Relaxed surfaces of C3Ti4Ag9 (P2/m)

Miller indices refer to the conventional cell with roughly a = 5.2 Å, b = 3.0 Å, c = 60.0 Å, beta = 90.0°. A slab's termination, or an adsorbate's site, needn't be the most stable one. Unless it was free, the lattice is the bulk crystal's, which may come from another functional.

A (001) slab (36 Ag, 12 C and 16 Ti atoms), relaxed in PBEsol with the first 54 atoms held:
64
Lattice="2.9873 0 0 0 5.1605 0 0 0 72.5916" pbc="T T F"
Ti 0 1.745 12.038
Ti 1.494 4.306 12.066
C 1.494 0.873 13.304
C 0 3.469 13.309
Ti 0 0.059 14.438
Ti 1.494 2.546 14.502
C 0 1.726 15.778
Ti 1.494 0.899 17.053
Ti 0 3.41 17.085
C 0 0 18.271
C 1.494 2.58 18.271
Ti 0 1.75 19.457
Ti 1.494 4.262 19.489
C 0 3.435 20.763
Ti 1.494 2.614 22.04
Ti 0 5.101 22.104
C 0 1.692 23.232
C 1.494 4.287 23.238
Ti 1.494 0.855 24.475
Ti 0 3.415 24.503
C 1.494 2.565 25.803
C 0 5.142 25.807
Ti 0 1.703 26.891
Ti 1.494 4.286 26.892
Ag 1.494 0.849 29.192
Ag 0 3.429 29.188
Ag 1.494 2.574 31.478
Ag 0 5.153 31.479
Ag 0 1.717 33.731
Ag 1.494 4.297 33.731
Ag 1.494 0.861 35.979
Ag 0 3.441 35.979
Ag 0 0.005 38.23
Ag 1.494 2.586 38.23
Ag 0 1.729 40.481
Ag 1.494 4.31 40.481
Ag 1.494 0.874 42.731
Ag 0 3.454 42.731
Ag 0 0.018 44.983
Ag 1.494 2.598 44.982
Ag 0 1.743 47.235
Ag 1.494 4.323 47.235
Ag 1.494 0.887 49.485
Ag 0 3.467 49.485
Ag 0 0.031 51.737
Ag 1.494 2.611 51.737
Ag 0 1.755 53.988
Ag 1.494 4.336 53.988
Ag 1.494 0.9 56.238
Ag 0 3.48 56.239
Ag 0 0.044 58.49
Ag 1.494 2.624 58.49
Ag 0 1.769 60.741
Ag 1.494 4.349 60.741
Ag 0 1.73 7.407
Ag 1.494 4.31 7.404
Ti 1.494 0.876 9.655
Ti 0 3.456 9.654
C 0 0.018 10.728
C 1.494 2.596 10.736
Ag 1.494 0.911 62.993
Ag 0 3.492 62.993
Ag 0 0.054 65.23
Ag 1.494 2.635 65.23

A (001) slab (36 Ag, 12 C and 16 Ti atoms), relaxed in PBEsol with the first 56 atoms held:
64
Lattice="2.9873 0 0 0 5.1605 0 0 0 72.6256" pbc="T T F"
Ag 1.494 2.537 11.849
Ag 0 5.117 11.849
Ag 0 1.68 14.1
Ag 1.494 4.261 14.1
Ag 1.494 0.825 16.351
Ag 0 3.405 16.351
Ag 1.494 2.549 18.602
Ag 0 5.129 18.602
Ag 0 1.694 20.854
Ag 1.494 4.274 20.854
Ag 1.494 0.838 23.104
Ag 0 3.418 23.104
Ag 1.494 2.562 25.356
Ag 0 5.143 25.356
Ag 0 1.706 27.607
Ag 1.494 4.287 27.607
Ag 1.494 0.851 29.858
Ag 0 3.431 29.858
Ag 1.494 2.575 32.109
Ag 0 5.155 32.109
Ag 0 1.72 34.36
Ag 1.494 4.3 34.36
Ag 1.494 0.863 36.608
Ag 0 3.444 36.608
Ag 0 0.008 38.86
Ag 1.494 2.587 38.861
Ag 1.494 4.311 41.147
Ag 0 1.731 41.151
Ti 1.494 0.875 43.447
Ti 0 3.458 43.448
C 0 0.018 44.532
C 1.494 2.596 44.536
Ti 0 1.745 45.836
Ti 1.494 4.306 45.863
C 1.494 0.873 47.101
C 0 3.469 47.107
Ti 0 0.059 48.235
Ti 1.494 2.546 48.299
C 0 1.726 49.576
Ti 1.494 0.899 50.85
Ti 0 3.41 50.882
C 0 0 52.068
C 1.494 2.58 52.068
Ti 0 1.75 53.254
Ti 1.494 4.262 53.286
C 0 3.435 54.56
Ti 1.494 2.614 55.837
Ti 0 5.101 55.901
C 0 1.692 57.029
C 1.494 4.287 57.035
Ti 1.494 0.855 58.273
Ti 0 3.415 58.3
C 1.494 2.565 59.6
C 0 5.142 59.604
Ti 0 1.703 60.688
Ti 1.494 4.286 60.689
Ag 0 1.671 7.36
Ag 1.494 4.251 7.36
Ag 1.494 0.814 9.596
Ag 0 3.394 9.596
Ag 1.494 0.851 62.974
Ag 0 3.431 62.972
Ag 1.494 2.575 65.238
Ag 0 5.155 65.238
